Relaxed structures from a DFT study of CH2C adsorbed on Ir(211)

They can include metastable forms and reference structures, such as a clean host or a free molecule. Learned potentials proposed many of the starting structures, and made any amorphous part.

A slab (C2H2Ir72), relaxed in rev-vdW-DF2 with the first 36 atoms held:
76
Lattice="10.5678 0 0 -2.1136 10.3543 0 0 0 25" pbc="T T F"
Ir 9.511 0.863 6
Ir 7.397 2.589 6
Ir 5.284 4.314 6
Ir 3.17 6.04 6
Ir 1.057 7.766 6
Ir -1.057 9.492 6
Ir 3.523 0 6.788
Ir 1.409 1.726 6.788
Ir -0.705 3.451 6.788
Ir 7.75 5.177 6.788
Ir 5.636 6.903 6.788
Ir 3.523 8.629 6.788
Ir 5.988 0.863 7.575
Ir 3.875 2.589 7.575
Ir 1.761 4.314 7.575
Ir -0.352 6.04 7.575
Ir 8.102 7.766 7.575
Ir 5.988 9.492 7.575
Ir 0 0 8.363
Ir 8.454 1.726 8.363
Ir 6.341 3.451 8.363
Ir 4.227 5.177 8.363
Ir 2.114 6.903 8.363
Ir 0 8.629 8.363
Ir 2.466 0.863 9.151
Ir 0.352 2.589 9.151
Ir 8.806 4.314 9.151
Ir 6.693 6.04 9.151
Ir 4.579 7.766 9.151
Ir 2.466 9.492 9.151
Ir 7.045 0 9.938
Ir 4.932 1.726 9.938
Ir 2.818 3.451 9.938
Ir 0.705 5.177 9.938
Ir -1.409 6.903 9.938
Ir 7.045 8.629 9.938
Ir 9.496 0.846 10.72
Ir 7.383 2.574 10.72
Ir 5.267 4.295 10.721
Ir 3.155 6.021 10.719
Ir 1.044 7.752 10.72
Ir -1.067 9.475 10.716
Ir 1.388 1.704 11.449
Ir 9.842 3.439 11.474
Ir 7.737 5.157 11.468
Ir 5.617 6.876 11.451
Ir 3.501 8.603 11.458
Ir 1.392 10.33 11.455
Ir 8.102 7.761 12.238
Ir 5.995 0.865 12.255
Ir 3.877 2.598 12.263
Ir 1.756 4.323 12.271
Ir -0.349 6.055 12.251
Ir 5.993 9.501 12.256
Ir 4.22 5.179 13.139
Ir 2.109 6.899 13.147
Ir -2.113 10.348 13.137
Ir 8.46 1.732 13.156
Ir 6.346 3.456 13.16
Ir -0.005 8.617 13.151
Ir 2.46 0.837 13.775
Ir 0.372 2.539 13.767
Ir 6.636 6.04 13.765
Ir 4.574 7.761 13.781
Ir 2.457 9.479 13.779
Ir 8.757 4.25 13.865
Ir 4.875 1.651 14.501
Ir 2.79 3.353 14.506
Ir 6.994 8.559 14.499
Ir 4.871 10.284 14.5
Ir 0.755 5.109 14.566
Ir 9.07 6.912 14.562
C 9.48 5.212 15.504
C -0.211 4.826 16.546
H -0.2 3.788 16.891
H 0.105 5.573 17.281

A slab (C2H2Ir72), relaxed in rev-vdW-DF2 with the first 36 atoms held:
76
Lattice="10.5678 0 0 -2.1136 10.3543 0 0 0 25" pbc="T T F"
Ir 9.511 0.863 6
Ir 7.397 2.589 6
Ir 5.284 4.314 6
Ir 3.17 6.04 6
Ir 1.057 7.766 6
Ir -1.057 9.492 6
Ir 3.523 0 6.788
Ir 1.409 1.726 6.788
Ir -0.705 3.451 6.788
Ir 7.75 5.177 6.788
Ir 5.636 6.903 6.788
Ir 3.523 8.629 6.788
Ir 5.988 0.863 7.575
Ir 3.875 2.589 7.575
Ir 1.761 4.314 7.575
Ir -0.352 6.04 7.575
Ir 8.102 7.766 7.575
Ir 5.988 9.492 7.575
Ir 0 0 8.363
Ir 8.454 1.726 8.363
Ir 6.341 3.451 8.363
Ir 4.227 5.177 8.363
Ir 2.114 6.903 8.363
Ir 0 8.629 8.363
Ir 2.466 0.863 9.151
Ir 0.352 2.589 9.151
Ir 8.806 4.314 9.151
Ir 6.693 6.04 9.151
Ir 4.579 7.766 9.151
Ir 2.466 9.492 9.151
Ir 7.045 0 9.938
Ir 4.932 1.726 9.938
Ir 2.818 3.451 9.938
Ir 0.705 5.177 9.938
Ir -1.409 6.903 9.938
Ir 7.045 8.629 9.938
Ir 9.496 0.843 10.72
Ir 7.383 2.571 10.72
Ir 5.268 4.295 10.72
Ir 3.155 6.024 10.717
Ir 1.05 7.758 10.712
Ir -1.069 9.473 10.717
Ir 1.386 1.703 11.447
Ir 5.619 6.876 11.447
Ir 9.832 3.433 11.478
Ir 7.738 5.142 11.478
Ir 3.506 8.604 11.458
Ir 1.389 10.334 11.458
Ir 5.991 0.866 12.255
Ir 3.877 2.596 12.255
Ir 1.747 4.326 12.255
Ir -0.339 6.056 12.254
Ir 8.116 7.754 12.255
Ir 5.995 9.496 12.255
Ir 8.455 1.712 13.149
Ir 6.327 3.45 13.148
Ir 4.221 5.183 13.139
Ir 2.109 6.912 13.139
Ir 0.01 8.626 13.139
Ir -2.107 10.35 13.139
Ir 2.463 0.857 13.779
Ir 0.361 2.539 13.764
Ir 8.758 4.256 13.838
Ir 6.643 6.039 13.763
Ir 4.574 7.762 13.779
Ir 2.464 9.49 13.785
Ir 4.873 1.664 14.5
Ir 2.757 3.39 14.502
Ir 6.997 8.556 14.502
Ir 4.883 10.285 14.5
Ir 0.747 5.111 14.579
Ir 9.085 6.932 14.578
C -0.985 5.265 15.551
C 8.745 4.239 16.066
H 9.197 3.327 16.469
H 7.762 4.498 16.47

A slab (C2H2Ir72), relaxed in rev-vdW-DF2 with the first 36 atoms held:
76
Lattice="10.5678 0 0 -2.1136 10.3543 0 0 0 25" pbc="T T F"
Ir 9.511 0.863 6
Ir 7.397 2.589 6
Ir 5.284 4.314 6
Ir 3.17 6.04 6
Ir 1.057 7.766 6
Ir -1.057 9.492 6
Ir 3.523 0 6.788
Ir 1.409 1.726 6.788
Ir -0.705 3.451 6.788
Ir 7.75 5.177 6.788
Ir 5.636 6.903 6.788
Ir 3.523 8.629 6.788
Ir 5.988 0.863 7.575
Ir 3.875 2.589 7.575
Ir 1.761 4.314 7.575
Ir -0.352 6.04 7.575
Ir 8.102 7.766 7.575
Ir 5.988 9.492 7.575
Ir 0 0 8.363
Ir 8.454 1.726 8.363
Ir 6.341 3.451 8.363
Ir 4.227 5.177 8.363
Ir 2.114 6.903 8.363
Ir 0 8.629 8.363
Ir 2.466 0.863 9.151
Ir 0.352 2.589 9.151
Ir 8.806 4.314 9.151
Ir 6.693 6.04 9.151
Ir 4.579 7.766 9.151
Ir 2.466 9.492 9.151
Ir 7.045 0 9.938
Ir 4.932 1.726 9.938
Ir 2.818 3.451 9.938
Ir 0.705 5.177 9.938
Ir -1.409 6.903 9.938
Ir 7.045 8.629 9.938
Ir 9.496 0.844 10.719
Ir 7.381 2.569 10.719
Ir 5.269 4.294 10.716
Ir 3.154 6.021 10.722
Ir 1.036 7.749 10.714
Ir -1.073 9.472 10.718
Ir 1.389 1.707 11.462
Ir 9.845 3.43 11.46
Ir 7.731 5.153 11.455
Ir 5.615 6.879 11.458
Ir 3.496 8.604 11.462
Ir 1.386 10.335 11.456
Ir 5.986 0.88 12.263
Ir 3.866 2.603 12.266
Ir 1.767 4.32 12.265
Ir -0.334 6.037 12.28
Ir 8.115 7.768 12.263
Ir 5.991 9.503 12.256
Ir 6.344 3.457 13.145
Ir 4.23 5.178 13.124
Ir 2.112 6.909 13.125
Ir 0.002 8.627 13.137
Ir 0.004 0.006 13.152
Ir 8.455 1.731 13.153
Ir 2.455 0.836 13.767
Ir 0.32 2.562 13.772
Ir 8.786 4.305 13.773
Ir 6.673 6.035 13.775
Ir 4.573 7.765 13.779
Ir 2.457 9.489 13.783
Ir 4.864 1.661 14.502
Ir 9.074 6.844 14.504
Ir 6.986 8.56 14.501
Ir 4.869 10.292 14.501
Ir 2.822 3.384 14.596
Ir 0.604 5.191 14.601
C 1.992 4.356 15.924
C 1.205 5.191 16.715
H 1.627 6.144 17.058
H 0.462 4.748 17.389

A slab (C2H2Ir72), relaxed in rev-vdW-DF2 with the first 36 atoms held:
76
Lattice="10.5678 0 0 -2.1136 10.3543 0 0 0 25" pbc="T T F"
Ir 9.511 0.863 6
Ir 7.397 2.589 6
Ir 5.284 4.314 6
Ir 3.17 6.04 6
Ir 1.057 7.766 6
Ir -1.057 9.492 6
Ir 3.523 0 6.788
Ir 1.409 1.726 6.788
Ir -0.705 3.451 6.788
Ir 7.75 5.177 6.788
Ir 5.636 6.903 6.788
Ir 3.523 8.629 6.788
Ir 5.988 0.863 7.575
Ir 3.875 2.589 7.575
Ir 1.761 4.314 7.575
Ir -0.352 6.04 7.575
Ir 8.102 7.766 7.575
Ir 5.988 9.492 7.575
Ir 0 0 8.363
Ir 8.454 1.726 8.363
Ir 6.341 3.451 8.363
Ir 4.227 5.177 8.363
Ir 2.114 6.903 8.363
Ir 0 8.629 8.363
Ir 2.466 0.863 9.151
Ir 0.352 2.589 9.151
Ir 8.806 4.314 9.151
Ir 6.693 6.04 9.151
Ir 4.579 7.766 9.151
Ir 2.466 9.492 9.151
Ir 7.045 0 9.938
Ir 4.932 1.726 9.938
Ir 2.818 3.451 9.938
Ir 0.705 5.177 9.938
Ir -1.409 6.903 9.938
Ir 7.045 8.629 9.938
Ir 9.497 0.845 10.716
Ir 7.38 2.573 10.715
Ir 5.268 4.294 10.719
Ir 3.154 6.02 10.722
Ir 1.041 7.746 10.719
Ir -1.069 9.471 10.715
Ir 1.388 1.696 11.459
Ir 9.839 3.425 11.459
Ir 7.726 5.153 11.455
Ir 5.619 6.875 11.455
Ir 3.499 8.606 11.455
Ir 1.39 10.327 11.455
Ir 5.993 9.497 12.247
Ir 6.001 0.869 12.261
Ir 3.88 2.592 12.258
Ir 1.765 4.319 12.256
Ir -0.35 6.046 12.258
Ir 8.105 7.78 12.262
Ir 0.005 0 13.123
Ir 8.453 1.731 13.123
Ir 6.338 3.447 13.141
Ir -0.004 8.625 13.141
Ir 4.229 5.177 13.156
Ir 2.113 6.905 13.156
Ir 2.458 0.85 13.78
Ir 0.344 2.579 13.778
Ir 8.796 4.304 13.78
Ir 6.682 6.02 13.78
Ir 4.553 7.734 13.76
Ir 2.45 9.476 13.78
Ir 4.876 1.647 14.499
Ir 2.763 3.377 14.501
Ir 0.643 5.109 14.501
Ir 9.093 6.832 14.5
Ir 6.983 8.582 14.559
Ir 4.899 10.284 14.559
C 6.413 10.011 15.85
C 8.971 0.199 16.991
H 8.432 1.018 17.477
H 7.768 10.19 17.477

A slab (C2H2Ir72), relaxed in rev-vdW-DF2 with the first 36 atoms held:
76
Lattice="10.5678 0 0 -2.1136 10.3543 0 0 0 25" pbc="T T F"
Ir 9.511 0.863 6
Ir 7.397 2.589 6
Ir 5.284 4.314 6
Ir 3.17 6.04 6
Ir 1.057 7.766 6
Ir -1.057 9.492 6
Ir 3.523 0 6.788
Ir 1.409 1.726 6.788
Ir -0.705 3.451 6.788
Ir 7.75 5.177 6.788
Ir 5.636 6.903 6.788
Ir 3.523 8.629 6.788
Ir 5.988 0.863 7.575
Ir 3.875 2.589 7.575
Ir 1.761 4.314 7.575
Ir -0.352 6.04 7.575
Ir 8.102 7.766 7.575
Ir 5.988 9.492 7.575
Ir 0 0 8.363
Ir 8.454 1.726 8.363
Ir 6.341 3.451 8.363
Ir 4.227 5.177 8.363
Ir 2.114 6.903 8.363
Ir 0 8.629 8.363
Ir 2.466 0.863 9.151
Ir 0.352 2.589 9.151
Ir 8.806 4.314 9.151
Ir 6.693 6.04 9.151
Ir 4.579 7.766 9.151
Ir 2.466 9.492 9.151
Ir 7.045 0 9.938
Ir 4.932 1.726 9.938
Ir 2.818 3.451 9.938
Ir 0.705 5.177 9.938
Ir -1.409 6.903 9.938
Ir 7.045 8.629 9.938
Ir 9.503 0.841 10.703
Ir 7.378 2.577 10.703
Ir 5.263 4.298 10.714
Ir 3.151 6.019 10.718
Ir 1.043 7.752 10.721
Ir -1.076 9.477 10.722
Ir 7.726 5.16 11.449
Ir 1.37 1.678 11.484
Ir 9.843 3.422 11.45
Ir 5.614 6.878 11.463
Ir 3.506 8.603 11.459
Ir 1.388 10.329 11.458
Ir -0.346 6.055 12.249
Ir 8.105 7.766 12.25
Ir 5.99 9.496 12.234
Ir 6.002 0.865 12.26
Ir 3.873 2.588 12.259
Ir 1.767 4.325 12.256
Ir 8.449 1.763 13.046
Ir 6.333 3.425 13.125
Ir 4.217 5.188 13.143
Ir -0.023 8.651 13.144
Ir 2.104 6.928 13.153
Ir 10.53 0.074 13.451
Ir 2.482 0.846 13.796
Ir 0.355 2.658 13.794
Ir 8.793 4.318 13.776
Ir 6.668 5.947 13.772
Ir 4.562 7.74 13.779
Ir 2.482 9.488 13.787
Ir 4.881 1.662 14.503
Ir 2.782 3.393 14.505
Ir 0.649 5.146 14.5
Ir 9.082 6.819 14.494
Ir 6.994 8.46 14.518
Ir 4.934 10.352 14.558
C 7.202 10.332 15.06
C 8.547 0.71 16.008
H 8.66 1.797 16.083
H 8.32 0.206 16.957
